Relaxed structures from a DFT study of these cases:
- a 2-atom W cluster on bare Si(100), with buckled dimers (p(2×2))
- a single W adatom on bare Si(100), with buckled dimers (p(2×2))
- a 3-atom W cluster on bare Si(100), with buckled dimers (p(2×2))
- a 4-atom W cluster on bare Si(100), with buckled dimers (p(2×2))
- a 5-atom W cluster on bare Si(100), with buckled dimers (p(2×2))
- a 6-atom W cluster on bare Si(100), with buckled dimers (p(2×2))

They can include metastable forms and reference structures, such as a clean host or a free molecule. Learned potentials proposed many of the starting structures, and made any amorphous part.

A slab (H16Si56W4), relaxed in PBEsol with the first 32 atoms held:
76
Lattice="10.8715 0 0 0 10.8715 0 0 0 27.7" pbc="T T F"
H 0.814 0.798 2.007
H 6.227 0.815 2
H 1.92 1.904 2.007
H 7.338 1.927 2
H 3.515 3.532 2.007
H 8.969 3.509 2
H 4.622 4.638 2.007
H 10.08 4.621 2
H 6.25 6.233 2.007
H 0.791 6.251 2
H 7.356 7.34 2.007
H 1.903 7.362 2
H 3.533 8.945 2
H 8.951 8.968 2.007
H 4.644 10.056 2
H 10.057 10.074 2.007
Si 0 0 2.928
Si 5.436 0 2.928
Si 2.718 2.718 2.928
Si 8.154 2.718 2.928
Si 0 5.436 2.928
Si 5.436 5.436 2.928
Si 2.718 8.154 2.928
Si 8.154 8.154 2.928
Si 4.077 1.359 4.287
Si 9.513 1.359 4.287
Si 1.359 4.077 4.287
Si 6.795 4.077 4.287
Si 4.077 6.795 4.287
Si 9.513 6.795 4.287
Si 1.359 9.513 4.287
Si 6.795 9.513 4.287
Si 0.011 2.726 5.63
Si 5.425 2.71 5.63
Si 2.68 5.473 5.649
Si 8.157 5.452 5.629
Si 0.042 8.111 5.649
Si 5.394 8.196 5.649
Si 2.756 10.835 5.649
Si 8.151 10.856 5.629
Si 1.393 1.356 6.917
Si 4.043 4.08 6.916
Si 6.788 6.833 6.915
Si 9.52 9.475 6.915
Si 6.683 1.242 6.989
Si 9.625 4.194 6.989
Si 1.413 6.845 7.143
Si 4.023 9.463 7.143
Si 8.154 2.718 8.022
Si 5.326 5.547 8.172
Si 0.11 10.761 8.172
Si 2.718 2.718 8.258
Si 8.154 8.154 8.256
Si 0.047 5.483 8.538
Si 5.389 10.825 8.538
Si 2.718 8.154 8.702
Si 9.614 1.267 9.431
Si 6.694 4.17 9.431
Si 3.939 1.404 9.772
Si 1.497 4.032 9.772
Si 9.465 6.932 9.771
Si 6.842 9.376 9.771
Si 4.219 6.659 9.883
Si 1.217 9.649 9.883
W 7.124 1.682 10.092
W 9.184 3.755 10.092
Si 0.459 2.222 10.946
Si 4.977 3.214 10.946
Si 7.655 5.893 10.945
Si 8.653 10.415 10.944
Si 2.19 0.548 11.226
Si 3.246 4.888 11.226
Si 5.985 7.633 11.233
Si 10.322 8.675 11.233
W 9.007 1.865 11.868
W 7.301 3.571 11.868

A slab (H16Si56W4), relaxed in rev-vdW-DF2 with the first 32 atoms held:
76
Lattice="10.8715 0 0 0 10.8715 0 0 0 27.7" pbc="T T F"
H 0.814 0.798 2.007
H 6.227 0.815 2
H 1.92 1.904 2.007
H 7.338 1.927 2
H 3.515 3.532 2.007
H 8.969 3.509 2
H 4.622 4.638 2.007
H 10.08 4.621 2
H 6.25 6.233 2.007
H 0.791 6.251 2
H 7.356 7.34 2.007
H 1.903 7.362 2
H 3.533 8.945 2
H 8.951 8.968 2.007
H 4.644 10.056 2
H 10.057 10.074 2.007
Si 0 0 2.928
Si 5.436 0 2.928
Si 2.718 2.718 2.928
Si 8.154 2.718 2.928
Si 0 5.436 2.928
Si 5.436 5.436 2.928
Si 2.718 8.154 2.928
Si 8.154 8.154 2.928
Si 4.077 1.359 4.287
Si 9.513 1.359 4.287
Si 1.359 4.077 4.287
Si 6.795 4.077 4.287
Si 4.077 6.795 4.287
Si 9.513 6.795 4.287
Si 1.359 9.513 4.287
Si 6.795 9.513 4.287
Si 0.014 2.72 5.641
Si 5.422 2.716 5.641
Si 8.152 5.454 5.64
Si 8.155 10.855 5.64
Si 2.684 5.47 5.666
Si 0.038 8.116 5.666
Si 5.398 8.192 5.666
Si 2.752 10.838 5.666
Si 6.703 1.263 7.003
Si 1.391 1.356 6.953
Si 4.045 4.08 6.952
Si 9.605 4.174 7.003
Si 6.789 6.829 6.951
Si 9.519 9.479 6.951
Si 1.407 6.839 7.168
Si 4.029 9.469 7.168
Si 8.154 2.718 8.132
Si 5.331 5.542 8.228
Si 0.105 10.766 8.229
Si 2.718 2.718 8.306
Si 8.154 8.154 8.304
Si 0.027 5.464 8.563
Si 5.409 10.844 8.563
Si 2.718 8.154 8.729
Si 9.618 1.258 9.534
Si 6.689 4.179 9.534
Si 3.946 1.405 9.831
Si 1.49 4.032 9.831
Si 9.468 6.93 9.831
Si 6.839 9.378 9.831
Si 4.212 6.663 9.939
Si 1.224 9.645 9.939
W 7.123 1.685 10.24
W 9.184 3.752 10.24
Si 0.479 2.217 11.051
Si 4.957 3.22 11.051
Si 7.655 5.915 11.051
Si 8.652 10.393 11.051
Si 2.235 0.51 11.336
Si 3.201 4.926 11.336
Si 5.945 7.673 11.343
Si 10.362 8.635 11.343
W 9.013 1.859 12.009
W 7.294 3.578 12.009

A slab (H16Si56W4), relaxed in PBEsol with the first 32 atoms held:
76
Lattice="10.8715 0 0 0 10.8715 0 0 0 27.7" pbc="T T F"
H 0.814 0.798 2.007
H 6.227 0.815 2
H 1.92 1.904 2.007
H 7.338 1.927 2
H 3.515 3.532 2.007
H 8.969 3.509 2
H 4.622 4.638 2.007
H 10.08 4.621 2
H 6.25 6.233 2.007
H 0.791 6.251 2
H 7.356 7.34 2.007
H 1.903 7.362 2
H 3.533 8.945 2
H 8.951 8.968 2.007
H 4.644 10.056 2
H 10.057 10.074 2.007
Si 0 0 2.928
Si 5.436 0 2.928
Si 2.718 2.718 2.928
Si 8.154 2.718 2.928
Si 0 5.436 2.928
Si 5.436 5.436 2.928
Si 2.718 8.154 2.928
Si 8.154 8.154 2.928
Si 4.077 1.359 4.287
Si 9.513 1.359 4.287
Si 1.359 4.077 4.287
Si 6.795 4.077 4.287
Si 4.077 6.795 4.287
Si 9.513 6.795 4.287
Si 1.359 9.513 4.287
Si 6.795 9.513 4.287
Si 8.171 0.004 5.626
Si 5.442 2.739 5.627
Si 10.829 2.753 5.635
Si 2.705 5.448 5.65
Si 5.438 8.141 5.642
Si 2.706 10.869 5.636
Si 8.182 5.4 5.65
Si 0.019 8.134 5.653
Si 1.304 1.357 6.912
Si 6.962 1.532 6.964
Si 4.07 4.086 6.963
Si 6.793 6.747 6.951
Si 4.075 9.51 6.99
Si 9.513 9.496 6.957
Si 9.535 4.09 7.104
Si 1.332 6.756 7.088
Si 5.557 0.122 8.097
Si 2.625 2.755 8.229
Si 10.836 0.019 8.274
Si 5.434 5.411 8.319
Si 8.191 8.08 8.269
Si 2.693 8.117 8.461
Si 8.217 2.767 8.567
Si 0.001 5.407 8.563
Si 3.906 1.317 9.498
Si 6.819 9.478 9.509
Si 1.376 9.655 9.722
Si 9.611 1.286 9.815
Si 6.765 4.19 9.811
Si 9.323 6.712 9.849
Si 4.188 6.791 9.806
W 4.282 9.716 9.791
Si 1.292 3.85 9.861
Si 3.406 4.637 10.386
Si 10.187 8.777 10.41
Si 5.082 2.994 10.989
Si 8.6 10.405 11.063
Si 2.021 0.516 11.202
Si 5.941 7.617 11.191
Si 0.322 2.224 11.322
Si 7.629 5.861 11.308
W 4.351 0.767 11.859
W 6.204 10.033 11.851
W 3.988 9.144 12.153

A slab (H16Si56W4, net moment 1 μB), relaxed in rev-vdW-DF2 with the first 32 atoms held:
76
Lattice="10.8715 0 0 0 10.8715 0 0 0 27.7" pbc="T T F"
H 0.814 0.798 2.007
H 6.227 0.815 2
H 1.92 1.904 2.007
H 7.338 1.927 2
H 3.515 3.532 2.007
H 8.969 3.509 2
H 4.622 4.638 2.007
H 10.08 4.621 2
H 6.25 6.233 2.007
H 0.791 6.251 2
H 7.356 7.34 2.007
H 1.903 7.362 2
H 3.533 8.945 2
H 8.951 8.968 2.007
H 4.644 10.056 2
H 10.057 10.074 2.007
Si 0 0 2.928
Si 5.436 0 2.928
Si 2.718 2.718 2.928
Si 8.154 2.718 2.928
Si 0 5.436 2.928
Si 5.436 5.436 2.928
Si 2.718 8.154 2.928
Si 8.154 8.154 2.928
Si 4.077 1.359 4.287
Si 9.513 1.359 4.287
Si 1.359 4.077 4.287
Si 6.795 4.077 4.287
Si 4.077 6.795 4.287
Si 9.513 6.795 4.287
Si 1.359 9.513 4.287
Si 6.795 9.513 4.287
Si 8.174 0.003 5.641
Si 5.437 2.741 5.647
Si 2.704 10.87 5.644
Si 10.828 2.751 5.654
Si 8.19 5.395 5.662
Si 2.704 5.45 5.664
Si 0.016 8.138 5.667
Si 5.44 8.139 5.652
Si 1.318 1.366 6.935
Si 6.954 1.517 6.992
Si 4.064 4.093 6.998
Si 6.804 6.747 6.959
Si 4.073 9.509 7.007
Si 9.52 9.505 6.99
Si 9.53 4.088 7.145
Si 1.323 6.757 7.111
Si 5.543 0.116 8.142
Si 10.847 0.035 8.314
Si 2.62 2.756 8.273
Si 5.45 5.425 8.337
Si 8.182 8.086 8.296
Si 2.699 8.1 8.501
Si 8.186 2.763 8.613
Si 0.009 5.404 8.613
Si 3.933 1.335 9.541
Si 6.807 9.451 9.569
Si 1.363 9.657 9.792
W 4.258 9.705 9.845
Si 9.627 1.319 9.864
Si 1.368 3.894 9.907
Si 6.719 4.181 9.874
Si 4.191 6.744 9.851
Si 9.312 6.706 9.901
Si 10.194 8.753 10.548
Si 3.256 4.848 10.975
Si 4.97 3.092 11.104
Si 8.598 10.427 11.116
Si 1.993 0.549 11.283
Si 5.952 7.558 11.269
Si 0.305 2.316 11.402
Si 7.666 5.797 11.412
W 4.344 0.774 11.924
W 6.2 9.967 11.931
W 3.965 9.153 12.24

A slab (H16Si56W5, net moment 2 μB), relaxed in r2SCAN+rVV10 with the first 32 atoms held:
77
Lattice="10.8715 0 0 0 10.8715 0 0 0 27.7" pbc="T T F"
H 0.814 0.798 2.007
H 6.227 0.815 2
H 1.92 1.904 2.007
H 7.338 1.927 2
H 3.515 3.532 2.007
H 8.969 3.509 2
H 4.622 4.638 2.007
H 10.08 4.621 2
H 6.25 6.233 2.007
H 0.791 6.251 2
H 7.356 7.34 2.007
H 1.903 7.362 2
H 3.533 8.945 2
H 8.951 8.968 2.007
H 4.644 10.056 2
H 10.057 10.074 2.007
Si 0 0 2.928
Si 5.436 0 2.928
Si 2.718 2.718 2.928
Si 8.154 2.718 2.928
Si 0 5.436 2.928
Si 5.436 5.436 2.928
Si 2.718 8.154 2.928
Si 8.154 8.154 2.928
Si 4.077 1.359 4.287
Si 9.513 1.359 4.287
Si 1.359 4.077 4.287
Si 6.795 4.077 4.287
Si 4.077 6.795 4.287
Si 9.513 6.795 4.287
Si 1.359 9.513 4.287
Si 6.795 9.513 4.287
Si 8.137 0.024 5.631
Si 0.007 2.712 5.644
Si 8.157 5.433 5.64
Si 2.694 5.452 5.631
Si 5.385 8.205 5.628
Si 5.471 2.672 5.66
Si 0.046 8.119 5.66
Si 2.766 10.824 5.683
Si 4.043 4.049 6.899
Si 6.75 6.84 6.898
Si 9.541 9.547 6.899
Si 1.382 1.337 6.965
Si 9.52 4.07 7.013
Si 6.785 1.294 7.108
Si 1.424 6.805 7.109
Si 4.108 9.482 7.167
Si 5.269 5.554 8.163
Si 8.036 8.321 8.164
Si 2.776 2.675 8.294
Si 0.043 10.814 8.294
Si 8.18 2.717 8.385
Si 0.002 5.41 8.385
Si 2.765 8.111 8.616
Si 5.479 10.825 8.616
Si 6.702 4.301 9.412
Si 9.289 6.888 9.412
Si 9.572 1.247 9.733
Si 1.472 4.018 9.733
Si 4.036 1.395 9.843
Si 1.323 9.554 9.843
Si 4.156 6.609 9.946
Si 6.981 9.434 9.946
Si 0.851 1.867 10.713
W 7.874 2.866 11.014
Si 5.273 3.087 11.014
Si 7.907 5.684 10.967
W 10.724 5.716 11.015
Si 6.16 7.43 10.998
Si 10.503 8.316 11.014
Si 2.476 0.242 11.277
Si 3.336 4.75 11.314
Si 8.84 10.254 11.314
W 9.747 1.637 12.161
W 1.082 3.842 12.161
W 9.391 4.199 12.423

A slab (H16Si56W5), relaxed in r2SCAN+rVV10 with the first 32 atoms held:
77
Lattice="10.8715 0 0 0 10.8715 0 0 0 27.7" pbc="T T F"
H 0.814 0.798 2.007
H 6.227 0.815 2
H 1.92 1.904 2.007
H 7.338 1.927 2
H 3.515 3.532 2.007
H 8.969 3.509 2
H 4.622 4.638 2.007
H 10.08 4.621 2
H 6.25 6.233 2.007
H 0.791 6.251 2
H 7.356 7.34 2.007
H 1.903 7.362 2
H 3.533 8.945 2
H 8.951 8.968 2.007
H 4.644 10.056 2
H 10.057 10.074 2.007
Si 0 0 2.928
Si 5.436 0 2.928
Si 2.718 2.718 2.928
Si 8.154 2.718 2.928
Si 0 5.436 2.928
Si 5.436 5.436 2.928
Si 2.718 8.154 2.928
Si 8.154 8.154 2.928
Si 4.077 1.359 4.287
Si 9.513 1.359 4.287
Si 1.359 4.077 4.287
Si 6.795 4.077 4.287
Si 4.077 6.795 4.287
Si 9.513 6.795 4.287
Si 1.359 9.513 4.287
Si 6.795 9.513 4.287
Si 2.681 0.032 5.649
Si 2.714 5.425 5.633
Si 8.152 5.425 5.636
Si 5.452 8.151 5.615
Si 8.12 0.022 5.654
Si 0.04 2.693 5.656
Si 5.431 2.71 5.663
Si 0.027 8.158 5.662
Si 4.028 9.48 6.908
Si 4.031 4.044 6.99
Si 9.571 4.095 6.967
Si 1.406 6.794 7.022
Si 6.816 6.806 6.983
Si 9.521 9.575 6.96
Si 1.35 1.345 7.11
Si 6.727 1.322 7.061
Si 8.227 2.731 8.296
Si 0.028 5.466 8.349
Si 5.371 5.487 8.251
Si 8.279 8.117 8.292
Si 2.754 8.161 8.351
Si 5.425 10.582 8.373
Si 10.765 0.041 8.46
Si 2.757 2.675 8.468
Si 6.804 4.154 9.485
Si 0.894 9.11 9.546
Si 1.667 4.356 9.646
Si 10.098 7.371 9.578
Si 7.057 9.468 9.668
W 6.631 1.473 9.805
Si 9.355 1.299 9.944
Si 4.128 6.504 9.92
Si 4.076 1.976 10.344
W 3.002 8.583 10.827
W 5.089 10.503 10.808
W 10.747 5.452 10.96
Si 5.499 8.053 11.031
Si 2.722 0.157 11.099
Si 10.39 3.095 11.054
Si 8.398 4.676 11.227
Si 7.922 0.013 11.384
W 2.448 5.739 11.488
Si 6.502 3.267 11.635
Si 4.151 4.04 11.617
Si 0.878 7.676 11.656

A slab (H16Si56W5), relaxed in r2SCAN+rVV10 with the first 32 atoms held:
77
Lattice="10.8715 0 0 0 10.8715 0 0 0 27.7" pbc="T T F"
H 0.814 0.798 2.007
H 6.227 0.815 2
H 1.92 1.904 2.007
H 7.338 1.927 2
H 3.515 3.532 2.007
H 8.969 3.509 2
H 4.622 4.638 2.007
H 10.08 4.621 2
H 6.25 6.233 2.007
H 0.791 6.251 2
H 7.356 7.34 2.007
H 1.903 7.362 2
H 3.533 8.945 2
H 8.951 8.968 2.007
H 4.644 10.056 2
H 10.057 10.074 2.007
Si 0 0 2.928
Si 5.436 0 2.928
Si 2.718 2.718 2.928
Si 8.154 2.718 2.928
Si 0 5.436 2.928
Si 5.436 5.436 2.928
Si 2.718 8.154 2.928
Si 8.154 8.154 2.928
Si 4.077 1.359 4.287
Si 9.513 1.359 4.287
Si 1.359 4.077 4.287
Si 6.795 4.077 4.287
Si 4.077 6.795 4.287
Si 9.513 6.795 4.287
Si 1.359 9.513 4.287
Si 6.795 9.513 4.287
Si 2.724 0.008 5.635
Si 10.862 2.715 5.634
Si 2.764 5.39 5.64
Si 8.146 5.431 5.634
Si 5.439 8.165 5.635
Si 10.831 8.196 5.64
Si 8.111 0.043 5.67
Si 5.483 2.671 5.669
Si 1.363 6.794 6.895
Si 1.358 1.362 6.965
Si 4.131 4.024 7
Si 9.425 3.994 7
Si 6.793 6.797 6.965
Si 4.163 9.603 7.004
Si 9.463 9.563 7
Si 6.797 1.358 7.181
Si 10.848 5.411 8.184
Si 2.746 8.18 8.186
Si 10.814 0.082 8.324
Si 2.778 2.638 8.326
Si 5.517 5.378 8.325
Si 8.073 8.212 8.325
Si 8.173 2.737 8.6
Si 5.419 10.855 8.605
Si 1.373 4.053 9.565
Si 4.101 6.779 9.567
Si 9.488 6.807 9.565
Si 1.345 9.538 9.566
Si 3.94 1.338 9.915
Si 9.653 1.387 9.909
Si 6.819 4.214 9.911
Si 6.77 9.373 9.913
W 1.36 6.798 10.104
Si 3.465 4.688 10.834
Si 10.125 8.901 10.832
Si 5.084 3.072 11.137
Si 8.509 10.52 11.125
Si 2.137 0.309 11.223
Si 0.579 2.413 11.22
Si 7.851 6.012 11.22
Si 5.745 7.57 11.225
W 1.243 4.92 11.925
W 10.356 6.679 11.925
W 3.234 6.911 11.926
W 1.476 8.671 11.925

A slab (H16Si56W5, net moment 2 μB), relaxed in r2SCAN+rVV10 with the first 32 atoms held:
77
Lattice="10.8715 0 0 0 10.8715 0 0 0 27.7" pbc="T T F"
H 0.814 0.798 2.007
H 6.227 0.815 2
H 1.92 1.904 2.007
H 7.338 1.927 2
H 3.515 3.532 2.007
H 8.969 3.509 2
H 4.622 4.638 2.007
H 10.08 4.621 2
H 6.25 6.233 2.007
H 0.791 6.251 2
H 7.356 7.34 2.007
H 1.903 7.362 2
H 3.533 8.945 2
H 8.951 8.968 2.007
H 4.644 10.056 2
H 10.057 10.074 2.007
Si 0 0 2.928
Si 5.436 0 2.928
Si 2.718 2.718 2.928
Si 8.154 2.718 2.928
Si 0 5.436 2.928
Si 5.436 5.436 2.928
Si 2.718 8.154 2.928
Si 8.154 8.154 2.928
Si 4.077 1.359 4.287
Si 9.513 1.359 4.287
Si 1.359 4.077 4.287
Si 6.795 4.077 4.287
Si 4.077 6.795 4.287
Si 9.513 6.795 4.287
Si 1.359 9.513 4.287
Si 6.795 9.513 4.287
Si 10.86 2.706 5.616
Si 8.194 5.392 5.624
Si 5.405 8.192 5.623
Si 10.868 8.156 5.646
Si 8.1 0.07 5.665
Si 5.467 2.674 5.653
Si 2.723 5.434 5.669
Si 2.74 10.87 5.654
Si 6.832 6.822 6.843
Si 1.4 1.42 6.942
Si 9.503 9.573 6.921
Si 9.407 3.886 7.035
Si 4.121 4.048 6.958
Si 1.314 6.78 7.048
Si 4.119 9.566 7.079
Si 6.759 1.379 7.179
Si 0.029 0.063 8.246
Si 5.691 5.298 8.158
Si 8.052 8.253 8.205
Si 2.695 2.795 8.328
Si 10.709 5.324 8.259
Si 2.808 8.088 8.369
Si 5.381 0.068 8.619
Si 8.137 2.66 8.681
Si 4.304 6.556 9.423
Si 9.049 6.535 9.5
Si 1.572 9.76 9.647
Si 10.219 8.719 9.723
Si 1.364 4.105 9.799
Si 6.821 9.449 9.825
Si 9.587 1.127 9.902
Si 3.906 1.527 9.93
Si 6.821 4.298 9.977
W 0.76 6.735 10.149
Si 0.508 2.232 10.961
Si 4.816 3.47 11.031
Si 5.635 7.771 11.011
W 3.038 8.01 10.981
Si 3.07 5.283 11.065
Si 8.822 9.975 11.111
Si 7.533 6.241 11.343
Si 2.188 0.575 11.362
W 9.85 7.411 11.782
W 0.999 9.215 11.993
W 1.437 6.886 12.535

A slab (H16Si56W5), relaxed in r2SCAN+rVV10 with the first 32 atoms held:
77
Lattice="10.8715 0 0 0 10.8715 0 0 0 27.7" pbc="T T F"
H 0.814 0.798 2.007
H 6.227 0.815 2
H 1.92 1.904 2.007
H 7.338 1.927 2
H 3.515 3.532 2.007
H 8.969 3.509 2
H 4.622 4.638 2.007
H 10.08 4.621 2
H 6.25 6.233 2.007
H 0.791 6.251 2
H 7.356 7.34 2.007
H 1.903 7.362 2
H 3.533 8.945 2
H 8.951 8.968 2.007
H 4.644 10.056 2
H 10.057 10.074 2.007
Si 0 0 2.928
Si 5.436 0 2.928
Si 2.718 2.718 2.928
Si 8.154 2.718 2.928
Si 0 5.436 2.928
Si 5.436 5.436 2.928
Si 2.718 8.154 2.928
Si 8.154 8.154 2.928
Si 4.077 1.359 4.287
Si 9.513 1.359 4.287
Si 1.359 4.077 4.287
Si 6.795 4.077 4.287
Si 4.077 6.795 4.287
Si 9.513 6.795 4.287
Si 1.359 9.513 4.287
Si 6.795 9.513 4.287
Si 2.68 0.033 5.649
Si 2.711 5.427 5.633
Si 8.151 5.427 5.633
Si 5.451 8.154 5.617
Si 8.122 0.02 5.654
Si 0.045 2.689 5.655
Si 5.428 2.715 5.658
Si 0.024 8.158 5.659
Si 4.029 9.487 6.912
Si 4.034 4.048 6.993
Si 9.577 4.096 6.956
Si 1.4 6.793 7.023
Si 6.812 6.803 6.984
Si 9.521 9.571 6.965
Si 1.352 1.344 7.119
Si 6.724 1.328 7.053
Si 8.229 2.74 8.289
Si 5.373 5.49 8.26
Si 8.293 8.091 8.29
Si 2.742 8.171 8.341
Si 0.017 5.459 8.353
Si 5.439 10.587 8.369
Si 10.769 0.031 8.467
Si 2.768 2.673 8.462
Si 6.821 4.163 9.482
Si 0.893 9.095 9.544
Si 1.672 4.365 9.634
Si 10.093 7.346 9.586
Si 7.063 9.46 9.649
W 6.633 1.483 9.786
Si 9.351 1.299 9.936
Si 4.169 6.484 9.975
Si 4.102 1.98 10.327
W 3.024 8.575 10.804
W 5.124 10.512 10.834
W 10.738 5.43 10.982
Si 5.511 8.067 11.042
Si 2.764 0.143 11.125
Si 10.402 3.071 11.083
Si 8.398 4.683 11.253
Si 7.9 0.01 11.375
W 2.451 5.711 11.494
Si 6.514 3.261 11.635
Si 4.165 4.028 11.635
Si 0.909 7.643 11.663

A slab (H16Si56W5), relaxed in PBEsol with the first 32 atoms held:
77
Lattice="10.8715 0 0 0 10.8715 0 0 0 27.7" pbc="T T F"
H 0.814 0.798 2.007
H 6.227 0.815 2
H 1.92 1.904 2.007
H 7.338 1.927 2
H 3.515 3.532 2.007
H 8.969 3.509 2
H 4.622 4.638 2.007
H 10.08 4.621 2
H 6.25 6.233 2.007
H 0.791 6.251 2
H 7.356 7.34 2.007
H 1.903 7.362 2
H 3.533 8.945 2
H 8.951 8.968 2.007
H 4.644 10.056 2
H 10.057 10.074 2.007
Si 0 0 2.928
Si 5.436 0 2.928
Si 2.718 2.718 2.928
Si 8.154 2.718 2.928
Si 0 5.436 2.928
Si 5.436 5.436 2.928
Si 2.718 8.154 2.928
Si 8.154 8.154 2.928
Si 4.077 1.359 4.287
Si 9.513 1.359 4.287
Si 1.359 4.077 4.287
Si 6.795 4.077 4.287
Si 4.077 6.795 4.287
Si 9.513 6.795 4.287
Si 1.359 9.513 4.287
Si 6.795 9.513 4.287
Si 2.708 0.015 5.623
Si 8.098 0.051 5.647
Si 10.867 2.714 5.629
Si 2.771 5.386 5.64
Si 8.13 5.449 5.642
Si 5.451 8.154 5.646
Si 10.837 8.187 5.649
Si 5.504 2.655 5.652
Si 1.376 6.785 6.907
Si 1.357 1.366 6.969
Si 4.173 4.025 6.964
Si 9.406 3.98 6.975
Si 6.794 6.802 7.024
Si 4.171 9.635 6.971
Si 9.424 9.557 6.964
Si 6.808 1.352 7.179
Si 10.797 5.396 8.164
Si 2.821 8.179 8.157
Si 10.783 0.048 8.268
Si 2.81 2.664 8.272
Si 5.529 5.338 8.36
Si 8.087 8.242 8.375
Si 8.171 2.748 8.59
Si 5.399 10.869 8.585
Si 1.452 4.099 9.479
Si 1.184 9.401 9.487
Si 4.027 6.654 9.576
Si 9.612 6.948 9.598
W 1.378 6.797 9.732
Si 3.958 1.39 9.883
Si 9.688 1.399 9.852
Si 6.619 9.296 9.915
Si 6.88 4.229 9.954
Si 8.415 10.547 10.912
Si 3.602 4.498 11.039
Si 2.162 0.286 11.132
Si 0.655 2.333 11.168
Si 5.275 2.916 11.247
Si 7.983 6.049 11.237
Si 5.659 7.455 11.26
Si 10.014 8.986 11.27
W 1.337 4.755 11.818
W 1.475 8.751 11.808
W 10.656 6.702 11.875
W 2.972 6.774 11.879

A slab (H16Si56W5), relaxed in rev-vdW-DF2 with the first 32 atoms held:
77
Lattice="10.8715 0 0 0 10.8715 0 0 0 27.7" pbc="T T F"
H 0.814 0.798 2.007
H 6.227 0.815 2
H 1.92 1.904 2.007
H 7.338 1.927 2
H 3.515 3.532 2.007
H 8.969 3.509 2
H 4.622 4.638 2.007
H 10.08 4.621 2
H 6.25 6.233 2.007
H 0.791 6.251 2
H 7.356 7.34 2.007
H 1.903 7.362 2
H 3.533 8.945 2
H 8.951 8.968 2.007
H 4.644 10.056 2
H 10.057 10.074 2.007
Si 0 0 2.928
Si 5.436 0 2.928
Si 2.718 2.718 2.928
Si 8.154 2.718 2.928
Si 0 5.436 2.928
Si 5.436 5.436 2.928
Si 2.718 8.154 2.928
Si 8.154 8.154 2.928
Si 4.077 1.359 4.287
Si 9.513 1.359 4.287
Si 1.359 4.077 4.287
Si 6.795 4.077 4.287
Si 4.077 6.795 4.287
Si 9.513 6.795 4.287
Si 1.359 9.513 4.287
Si 6.795 9.513 4.287
Si 2.761 5.393 5.645
Si 10.833 8.193 5.645
Si 2.711 0.023 5.652
Si 8.099 0.055 5.671
Si 0.001 2.701 5.651
Si 5.494 2.659 5.671
Si 8.131 5.443 5.652
Si 5.453 8.153 5.651
Si 1.361 6.793 6.917
Si 1.357 1.362 7.039
Si 4.136 4.017 6.991
Si 9.392 3.961 6.989
Si 6.791 6.797 7.039
Si 4.192 9.633 6.99
Si 9.455 9.568 6.992
Si 6.796 1.357 7.212
Si 10.815 5.377 8.17
Si 2.774 8.211 8.17
Si 10.776 0.052 8.377
Si 2.811 2.668 8.378
Si 5.484 5.343 8.376
Si 8.101 8.248 8.377
Si 8.173 2.739 8.639
Si 5.416 10.85 8.64
Si 1.37 4.09 9.542
Si 4.062 6.783 9.539
Si 9.524 6.806 9.537
Si 1.342 9.498 9.539
Si 3.956 1.355 9.995
Si 9.629 1.361 9.998
Si 6.793 4.196 9.995
W 1.356 6.795 10.024
Si 6.795 9.394 9.999
Si 2.139 0.289 11.265
Si 0.575 2.429 11.27
Si 7.86 6.012 11.264
Si 5.725 7.576 11.268
Si 5.303 2.847 11.365
Si 8.278 10.748 11.374
W 1.255 4.889 11.863
W 10.316 6.697 11.859
W 3.265 6.894 11.86
W 1.457 8.704 11.862
Si 3.67 4.477 11.972
Si 9.914 9.116 11.966

A slab (H16Si56W5, net moment 1 μB), relaxed in PBEsol with the first 32 atoms held:
77
Lattice="10.8715 0 0 0 10.8715 0 0 0 27.7" pbc="T T F"
H 0.814 0.798 2.007
H 6.227 0.815 2
H 1.92 1.904 2.007
H 7.338 1.927 2
H 3.515 3.532 2.007
H 8.969 3.509 2
H 4.622 4.638 2.007
H 10.08 4.621 2
H 6.25 6.233 2.007
H 0.791 6.251 2
H 7.356 7.34 2.007
H 1.903 7.362 2
H 3.533 8.945 2
H 8.951 8.968 2.007
H 4.644 10.056 2
H 10.057 10.074 2.007
Si 0 0 2.928
Si 5.436 0 2.928
Si 2.718 2.718 2.928
Si 8.154 2.718 2.928
Si 0 5.436 2.928
Si 5.436 5.436 2.928
Si 2.718 8.154 2.928
Si 8.154 8.154 2.928
Si 4.077 1.359 4.287
Si 9.513 1.359 4.287
Si 1.359 4.077 4.287
Si 6.795 4.077 4.287
Si 4.077 6.795 4.287
Si 9.513 6.795 4.287
Si 1.359 9.513 4.287
Si 6.795 9.513 4.287
Si 5.472 2.668 5.648
Si 10.855 2.712 5.608
Si 8.195 5.391 5.618
Si 5.396 8.204 5.613
Si 10.87 8.156 5.644
Si 8.097 0.073 5.665
Si 2.725 5.434 5.669
Si 2.736 10.87 5.653
Si 6.832 6.835 6.814
Si 1.403 1.438 6.932
Si 9.506 9.575 6.92
Si 9.376 3.86 7.025
Si 4.136 4.052 6.95
Si 1.315 6.779 7.045
Si 4.121 9.57 7.079
Si 6.752 1.374 7.182
Si 5.735 5.281 8.121
Si 0.027 0.09 8.234
Si 10.708 5.304 8.204
Si 8.051 8.245 8.187
Si 2.713 2.791 8.317
Si 2.823 8.073 8.36
Si 5.38 0.063 8.627
Si 8.115 2.661 8.691
Si 4.334 6.523 9.397
Si 9.037 6.505 9.465
Si 10.291 8.708 9.591
Si 1.648 9.826 9.591
Si 1.378 4.125 9.756
Si 6.824 9.424 9.819
Si 9.519 1.065 9.905
Si 3.933 1.559 9.93
Si 6.83 4.327 9.974
W 0.77 6.686 10.08
Si 0.609 2.094 10.637
W 3.03 7.985 10.92
Si 5.61 7.77 11.008
Si 4.813 3.507 11.085
Si 3.065 5.306 11.066
Si 8.876 9.841 11.089
Si 7.526 6.285 11.335
Si 2.221 0.557 11.372
W 9.84 7.412 11.716
W 0.949 9.197 11.881
W 1.411 6.899 12.493
